Relaxed structures from a DFT study of a Si dangling bond (backed by two Si and one O) near the interface of Al-doped HfO2/SiO2 on Si(001)

They can include metastable forms and reference structures, such as a clean host or a free molecule. Learned potentials proposed many of the starting structures, and made any amorphous part.

A periodic cell (Al8H7Hf60O260Si244, charge +1), relaxed in HSE06:
579
Lattice="10.8885 10.8885 0 -10.8885 10.8885 0 1.0586 -0.7859 38.2747" pbc="T T T"
O 0.196 5.354 -0.002
O -2.558 8.018 -0.001
O 0.196 16.243 -0.002
O -2.558 18.907 -0.001
O -7.896 13.692 0.161
O 2.994 13.692 0.159
Si -1.472 9.187 0.289
Si -1.472 20.076 0.29
Si -8.905 12.443 0.409
Si 1.984 12.443 0.409
Si -0.918 4.243 0.48
Si 1.238 6.491 0.537
Si -0.917 15.132 0.481
Si 1.238 17.38 0.537
Si -3.618 6.921 0.562
Si -4.412 11.647 0.576
Si 6.478 11.648 0.576
Si -3.618 17.81 0.562
Si -6.063 9.93 0.659
Si 4.826 9.931 0.66
Si -6.766 14.735 0.673
Si 4.123 14.735 0.672
Si 0.249 2.606 1.68
Si 0.119 8.131 1.744
Si -2.551 10.77 1.702
Si 8.338 10.77 1.702
Si 0.25 13.495 1.681
Si 0.119 19.02 1.744
Si -5.183 8.121 1.837
Si 5.705 8.122 1.838
Si -7.877 10.85 1.799
Si 3.012 10.851 1.8
Si -2.461 5.364 1.851
Si 2.889 5.424 1.851
Si -5.226 13.465 1.859
Si 5.663 13.465 1.858
Si -2.461 16.252 1.851
Si 2.89 16.312 1.851
Si -1.153 1.27 3.028
Si -1.153 12.158 3.028
Si -3.85 3.988 3.138
Si -6.6 6.78 3.147
Si 4.288 6.78 3.147
Si -9.322 9.47 3.055
Si 1.566 9.47 3.055
Si -3.85 14.876 3.138
Si 1.555 3.977 3.151
Si -1.158 6.768 3.204
Si -3.814 9.432 3.211
Si 7.075 9.433 3.211
Si 1.556 14.866 3.152
Si -1.157 17.657 3.205
Si -6.608 12.187 3.26
Si 4.281 12.189 3.26
Si -10.677 10.826 4.432
Si 0.211 10.826 4.432
Si -2.476 2.634 4.463
Si -5.228 5.379 4.471
Si 0.216 5.369 4.502
Si -7.973 8.134 4.478
Si 2.915 8.135 4.478
Si -5.211 10.804 4.537
Si 5.677 10.806 4.538
Si -2.475 13.522 4.463
Si -5.228 16.268 4.471
Si 0.217 16.258 4.503
Si -2.5 8.089 4.583
Si -7.976 13.56 4.556
Si 2.915 13.562 4.557
Si -2.5 18.978 4.583
Si 1.58 6.744 5.835
Si -1.119 9.478 5.849
Si -3.848 12.191 5.847
Si 7.04 12.194 5.848
Si 1.583 17.632 5.837
Si -1.118 20.367 5.85
Si 1.544 1.288 5.857
Si -1.154 4.013 5.851
Si 4.303 4.04 5.851
Si -3.89 6.722 5.884
Si 6.999 6.723 5.883
Si -6.607 9.462 5.87
Si 4.28 9.464 5.87
Si 1.545 12.177 5.854
Si -1.151 14.9 5.851
Si 4.305 14.931 5.855
Si 0.201 2.659 7.218
Si -2.515 5.366 7.229
Si 2.95 5.403 7.195
Si -5.253 8.096 7.229
Si 0.218 8.1 7.199
Si 5.636 8.098 7.226
Si -7.97 10.83 7.223
Si -2.492 10.832 7.194
Si 2.919 10.834 7.222
Si 8.395 10.832 7.193
Si 0.205 13.547 7.218
Si -5.224 13.558 7.193
Si 5.664 13.557 7.198
Si -2.513 16.255 7.226
Si 2.95 16.292 7.2
Si 0.217 18.987 7.198
Si 1.587 4.041 8.538
Si -3.867 9.484 8.544
Si 7.019 9.487 8.544
Si 1.592 14.925 8.542
Si -1.161 1.294 8.568
Si -3.884 4.015 8.581
Si -6.606 6.741 8.59
Si 4.279 6.744 8.583
Si -1.152 6.757 8.572
Si -9.335 9.456 8.566
Si 1.551 9.462 8.562
Si -6.588 12.204 8.561
Si -1.155 12.179 8.565
Si 4.298 12.207 8.564
Si -3.881 14.9 8.574
Si -1.148 17.642 8.572
Si 0.177 -0.084 9.921
Si -2.532 2.63 9.92
Si 2.933 2.684 9.91
Si -5.244 5.378 9.938
Si 0.248 5.402 9.909
Si 5.654 5.388 9.923
Si -7.984 8.107 9.922
Si -2.525 8.136 9.922
Si 2.914 8.121 9.911
Si 8.362 8.134 9.914
Si 0.184 10.811 9.928
Si 5.675 10.85 9.919
Si -5.208 10.852 9.919
Si -2.518 13.528 9.91
Si 2.932 13.57 9.92
Si 0.245 16.283 9.909
Si 1.555 1.295 11.223
Si -1.141 4.014 11.193
Si -6.593 9.473 11.22
Si 4.285 9.483 11.226
Si 1.559 12.182 11.236
Si -1.127 14.888 11.199
Si 4.297 4.029 11.285
Si -3.901 6.785 11.259
Si 1.57 6.789 11.303
Si 6.99 6.785 11.259
Si -1.195 9.492 11.328
Si 9.69 9.488 11.323
Si -3.842 12.185 11.324
Si 7.02 12.19 11.338
Si 4.293 14.91 11.307
Si 1.575 17.648 11.316
Si -2.474 5.401 12.503
Si -2.462 16.292 12.489
Si 0.142 2.592 12.571
Si 2.997 5.454 12.63
Si -5.303 8.129 12.631
Si 5.592 8.139 12.62
Si -7.96 10.832 12.562
Si 2.953 10.854 12.572
Si 0.171 13.503 12.583
Si -5.188 13.594 12.643
Si 0.173 19.011 12.65
Si 0.187 8.145 12.669
Si 5.657 13.561 12.684
Si 2.962 16.294 12.668
Si -2.532 10.834 12.77
Si 8.334 10.818 12.755
Si 1.492 4.116 13.797
Si -3.842 4.133 13.905
Si -9.315 9.49 13.948
Si 1.551 14.882 13.871
Si -3.819 15.031 13.906
Si -1.206 6.75 13.953
Si 1.585 9.529 13.952
Si -6.476 12.122 13.951
Si 4.29 12.172 14.009
Si -1.196 17.62 13.957
Si -1.188 1.317 14.108
Si -6.588 6.752 14.09
Si 4.311 6.775 14.094
Si -3.971 9.447 14.063
Si 6.903 9.453 14.073
Si -1.149 12.218 14.11
Si 2.599 2.364 14.738
Si 7.884 7.631 15.146
Si -0.046 5.151 15.215
Si -4.673 5.897 15.213
Si 6.223 5.903 15.207
Si -3.013 7.627 15.158
Si 2.741 13.413 15.233
Si 0.002 16.012 15.183
Si 0.54 0.208 15.305
Si -2.326 3.039 15.287
Si -7.858 8.304 15.346
Si 3.03 8.329 15.343
Si 0.589 11.147 15.333
Si -2.301 13.928 15.285
Si 5.26 10.542 15.429
Si -5.601 10.494 15.454
O 1.644 1.42 15.606
O -1.127 4.063 15.736
O -1.125 14.97 15.732
O -6.753 9.407 15.824
O 4.148 9.409 15.83
O 1.641 12.315 15.758
H 3.353 14.077 16.409
O 0.813 5.627 16.495
H 8.236 7.955 16.545
O 0.81 16.528 16.488
H -2.653 7.963 16.552
O 2.256 7.783 16.674
O -3.097 13.564 16.66
O 7.782 13.562 16.667
O 2.258 18.675 16.685
O -4.781 5.424 16.774
O 6.106 5.418 16.765
O 0.265 10.445 16.77
O 11.204 10.491 16.793
O -5.21 11.168 16.86
O 5.687 11.174 16.852
Si 1.179 6.866 17.459
Si 1.172 17.752 17.458
O -1.187 1.437 17.808
O -0.195 7.63 17.803
O -1.194 12.308 17.81
O -0.191 18.537 17.799
Si -0.388 10.967 18.146
Si -2.6 13.03 18.105
Si 8.284 13.027 18.11
O 4.024 5.126 18.226
Si 10.507 10.988 18.159
O 4.021 16.034 18.234
Si -5.319 5.586 18.278
Si 5.574 5.575 18.271
Si 5.991 10.995 18.441
Si -4.894 10.998 18.454
O 9.517 9.819 18.642
O -4.369 9.502 18.706
O 6.501 9.495 18.705
O -1.373 9.804 18.66
O -3.685 12.035 18.707
O 7.215 12.016 18.709
O 1.781 6.303 18.835
O -5.18 7.093 18.813
O 5.711 7.08 18.813
O 1.766 17.192 18.839
O -2.614 7.571 18.961
O 8.275 7.584 18.958
Si -1.146 8.229 18.958
Si -1.148 19.132 18.951
O -2.366 3.278 19.224
O -2.356 14.168 19.22
O -4.543 15.505 19.297
O 6.344 15.517 19.304
O 0.651 0.422 19.367
Si 2.913 5.295 19.383
Si -4.085 8.102 19.433
Si 6.798 8.1 19.431
O 0.649 11.297 19.353
O -6.105 11.354 19.435
O 4.787 11.362 19.432
Si 2.905 16.188 19.384
O 2.251 3.844 19.707
O 2.254 14.734 19.708
Si -3.339 4.101 20.214
Si -3.334 14.986 20.21
O -0.455 8.076 20.402
O -0.459 18.99 20.398
O 3.578 5.906 20.72
O 3.568 16.802 20.722
O -2.415 5.312 20.8
O -2.418 16.203 20.798
Si 0.233 0.761 20.899
Si 0.234 11.641 20.883
O -4.144 8.171 21.041
O 6.741 8.167 21.04
O -1.395 11.862 20.951
O 9.493 11.865 20.954
Si 2.231 3.103 21.145
Si 2.231 13.989 21.142
O 0.918 2.152 21.349
O -4.072 11.092 21.314
O 6.815 11.09 21.316
O 0.923 13.031 21.337
Hf -6.062 11.608 21.416
Hf 4.826 11.61 21.41
O -7.347 13.137 21.432
O 3.544 13.14 21.437
O -3.981 14.134 21.437
O 6.901 14.137 21.44
O 0.605 10.404 21.858
Si -2.612 11.341 21.855
Si 8.274 11.341 21.857
O 0.606 21.301 21.871
Si -1.816 5.678 22.245
O 1.876 7.901 22.189
Hf -0.031 8.576 22.224
O -7.075 10.178 22.211
O 3.814 10.178 22.209
Si -1.819 16.567 22.243
O 1.87 18.791 22.19
Hf -0.035 19.469 22.225
O 2.072 4.287 22.268
O 2.067 15.172 22.268
O -0.264 5.429 22.522
Hf 2.957 6.328 22.526
Al -3.303 8.473 22.492
Al 7.583 8.474 22.489
O -2.082 9.859 22.511
O 8.806 9.859 22.512
O -0.267 16.317 22.521
Hf 2.95 17.217 22.528
O -1.948 7.296 22.637
O -1.948 18.186 22.632
O -2.793 12.214 23.23
O 8.095 12.215 23.232
O -2.741 4.805 23.283
O -2.743 15.695 23.282
O -5.615 12.432 23.396
O 5.274 12.431 23.396
Hf -4.104 13.843 23.405
Hf 6.782 13.842 23.407
O -6.73 7.559 23.507
O 4.164 7.559 23.507
Al 0.82 4.449 23.573
Al 0.817 15.337 23.572
Hf -8.012 9.346 23.666
Hf 2.88 9.345 23.664
O -3.966 8.88 24.072
O 6.924 8.88 24.071
O 0.761 8.778 24.238
O 0.758 19.669 24.24
O 1.868 5.771 24.276
O -5.756 14.718 24.338
O 5.131 14.717 24.339
O 1.864 16.658 24.277
O -0.511 3.761 24.601
O -0.513 14.647 24.601
O 2.001 3.188 24.672
Hf -2.372 10.597 24.683
Hf 8.516 10.596 24.685
O -8.206 11.252 24.672
O 2.682 11.25 24.671
O -0.612 11.475 24.675
O 10.275 11.476 24.676
O 2.001 14.076 24.674
Hf -7.05 13.039 24.791
Hf 3.838 13.037 24.787
Hf -5.358 7.843 25.242
Hf 5.534 7.844 25.243
Hf -2.161 5.039 25.258
O -3.975 6.12 25.302
O 6.914 6.12 25.302
Hf -2.16 15.927 25.257
O -6.955 9.202 25.434
O 3.937 9.202 25.433
O -3.373 14.253 25.379
O 7.515 14.253 25.38
Hf 0.315 2.08 25.465
Hf 0.315 12.968 25.465
O -0.719 6.271 25.795
O -0.719 17.159 25.795
O 4.287 6.197 25.924
O -3.313 11.686 25.897
O 7.574 11.686 25.898
O 4.286 17.086 25.923
Hf 0.123 8.12 26.03
O -1.613 9.269 26.035
O 9.275 9.269 26.035
Hf 0.122 19.008 26.032
Hf 2.462 5.156 26.084
Hf 2.461 16.043 26.084
Hf 5.698 4.686 26.158
Hf 5.697 15.574 26.159
O -6.441 12.127 26.48
O 4.447 12.129 26.478
O 3.851 3.707 26.625
O 3.85 14.597 26.628
Hf -7.908 10.628 26.729
Hf 2.981 10.627 26.728
O 1.611 1.437 26.86
O 1.61 12.325 26.861
O 1.523 6.745 27.017
O -4.642 8.434 27.019
O 6.25 8.435 27.02
O 1.522 17.633 27.017
O 1.43 9.282 27.122
O 1.429 20.171 27.123
O -0.811 2.192 27.191
O 0.951 4.23 27.153
Hf -2.825 13.093 27.206
O -0.812 13.08 27.191
Hf 8.063 13.094 27.206
O 0.949 15.118 27.153
O -2.227 4.599 27.355
O -2.228 15.487 27.354
O -4.641 14.086 27.595
O 6.247 14.086 27.596
O -4.794 5.801 27.921
O 6.095 5.801 27.92
O -0.873 7.652 27.884
O -0.876 18.539 27.884
Hf -0.482 5.62 28.008
Hf -2.159 9.247 28.05
Hf -0.483 16.509 28.008
Hf 8.727 9.246 28.05
O -7.073 9.045 28.235
O 3.817 9.044 28.235
Hf -6.46 13.225 28.346
Hf 4.428 13.226 28.345
O -2.949 11.208 28.356
O 7.94 11.209 28.357
Hf 0.982 2.569 28.517
Hf 0.981 13.457 28.517
O -7.803 11.612 28.625
O 3.087 11.611 28.624
Hf -5.287 7.637 28.74
Hf 5.601 7.636 28.74
Hf 2.025 7.937 28.666
Hf 2.025 18.826 28.666
O 3.603 6.575 29.031
O 3.603 17.463 29.031
O 2.774 3.357 29.117
O -0.671 9.983 29.079
O 10.216 9.982 29.079
O 2.774 14.245 29.118
Hf -3.796 4.662 29.205
Hf -3.796 15.55 29.205
O -3.254 8.215 29.337
O 7.634 8.214 29.338
O -2.944 13.663 29.438
O 7.945 13.664 29.439
O -0.063 4.049 29.485
O -5.471 11.779 29.511
O 5.417 11.779 29.511
O -0.064 14.937 29.485
O 0.764 6.534 29.61
O 0.763 17.423 29.61
O 5.209 3.847 29.835
O -1.977 5.725 29.773
O 5.209 14.736 29.835
O -1.978 16.613 29.773
Hf -7.042 10.283 29.942
Hf 3.847 10.283 29.942
O -9.022 9.432 30.143
O 1.867 9.432 30.142
Hf -3.489 11.909 30.102
Hf 7.399 11.91 30.103
Hf 3.595 4.984 30.235
Hf 3.595 15.872 30.234
O 0.838 1.493 30.317
O 0.838 12.381 30.317
O -4.437 6.282 30.454
O 6.45 6.281 30.453
O -5.839 8.646 30.489
O 5.05 8.646 30.489
Al -2.807 7.064 30.74
Al 8.081 7.063 30.74
Hf 0.065 10.45 30.779
Hf 10.952 10.451 30.779
Hf 0.041 5.317 31.053
Hf 0.041 16.205 31.053
O -1.975 11.043 31.164
O 8.913 11.043 31.165
O 1.969 4.818 31.467
O 1.969 15.707 31.467
O 4.041 6.111 31.827
O -7.069 10.784 31.831
O 3.819 10.784 31.831
O 4.041 17 31.826
Al 1.223 2.183 31.933
O -4.329 11.168 31.851
O 6.559 11.167 31.851
Al 1.224 13.072 31.933
O -1.412 6.602 32.036
O -3.401 8.222 32.003
O 7.488 8.222 32.004
O -1.412 17.49 32.036
O -0.783 9.143 32.244
O 10.105 9.143 32.245
Hf -5.449 7.59 32.27
Hf 5.439 7.59 32.271
O -0.006 3.447 32.385
O -0.006 14.335 32.385
O 0.93 7.032 32.542
O 0.93 17.921 32.542
O 0.58 0.645 32.654
O 2.766 2.458 32.658
Si -5.737 10.866 32.694
Si 5.151 10.866 32.694
O 0.58 11.534 32.654
O 2.766 13.347 32.659
Hf -2.92 9.991 32.767
Hf 7.969 9.991 32.767
Si -0.505 7.678 32.907
Si -0.506 18.567 32.907
O -4.607 6.028 33.225
O 6.282 6.029 33.225
O -3.594 14.324 33.168
O 7.295 14.323 33.167
Hf 2.555 6.001 33.267
O -5.206 9.445 33.262
O 5.682 9.445 33.262
Hf 2.555 16.89 33.266
O -7.36 7.974 33.378
O 3.529 7.974 33.379
O -5.771 12.244 33.511
O 5.117 12.244 33.51
O 4.703 3.899 33.554
O -1.716 12.303 33.629
O 9.172 12.303 33.628
O 4.703 14.788 33.554
Si 3.951 2.465 33.734
Si 3.951 13.353 33.734
Si -4.688 15.427 33.77
Si 6.201 15.427 33.769
Si -0.193 0.928 34.058
Si 0.073 3.704 34.052
Si -0.193 11.817 34.058
Si 0.073 14.593 34.052
O 1.071 4.904 34.233
Si -2.58 13.603 34.235
Si 8.308 13.603 34.235
O 1.07 15.793 34.232
O -0.771 7.962 34.502
O -0.772 18.851 34.502
O -1.456 3.842 34.593
O -1.457 14.731 34.593
O 0.535 2.241 34.667
Si -7.672 8.834 34.729
Si 3.216 8.834 34.73
O -7.387 10.421 34.691
O -3.27 10.414 34.694
O 3.501 10.421 34.691
O 7.619 10.414 34.694
O 0.535 13.13 34.667
O 3.478 5.841 35.019
O 1.633 8.616 34.995
O -0.214 10.523 34.997
O 10.674 10.522 34.997
O 3.478 16.73 35.019
O 1.633 19.504 34.993
O 3.514 2.092 35.261
O -4.269 4.57 35.315
O 3.514 12.98 35.262
O -4.271 15.459 35.316
Si 0.134 8.987 35.439
Si 0.134 19.875 35.439
O -3.385 12.931 35.45
O 7.504 12.931 35.45
Si -3.801 11.404 35.858
Si 7.088 11.404 35.858
Si -6.993 11.509 35.861
Si 3.896 11.509 35.862
O -6.845 8.199 35.957
O 4.044 8.198 35.958
O -5.406 11.348 36.17
O 5.482 11.347 36.17
Si 3.911 6.622 36.34
Si 3.912 17.51 36.339
Si -4.504 4.948 36.841
Si 6.383 4.948 36.842
O -5.571 6.145 36.962
O 5.316 6.144 36.964
O -0.023 8.88 37.032
O -0.022 19.767 37.032
O -7.96 11.132 37.121
O 2.928 11.132 37.121
O -3.036 11.109 37.255
O 7.853 11.109 37.254
H -0.515 2.906 37.541
O -3.124 5.426 37.491
O 2.815 6.5 37.504
H -5.292 8.823 37.522
H 5.596 8.824 37.523
H -0.514 13.795 37.542
O -3.124 16.315 37.491
O 2.817 17.388 37.504
O -5.025 14.524 37.598
O 5.862 14.526 37.597
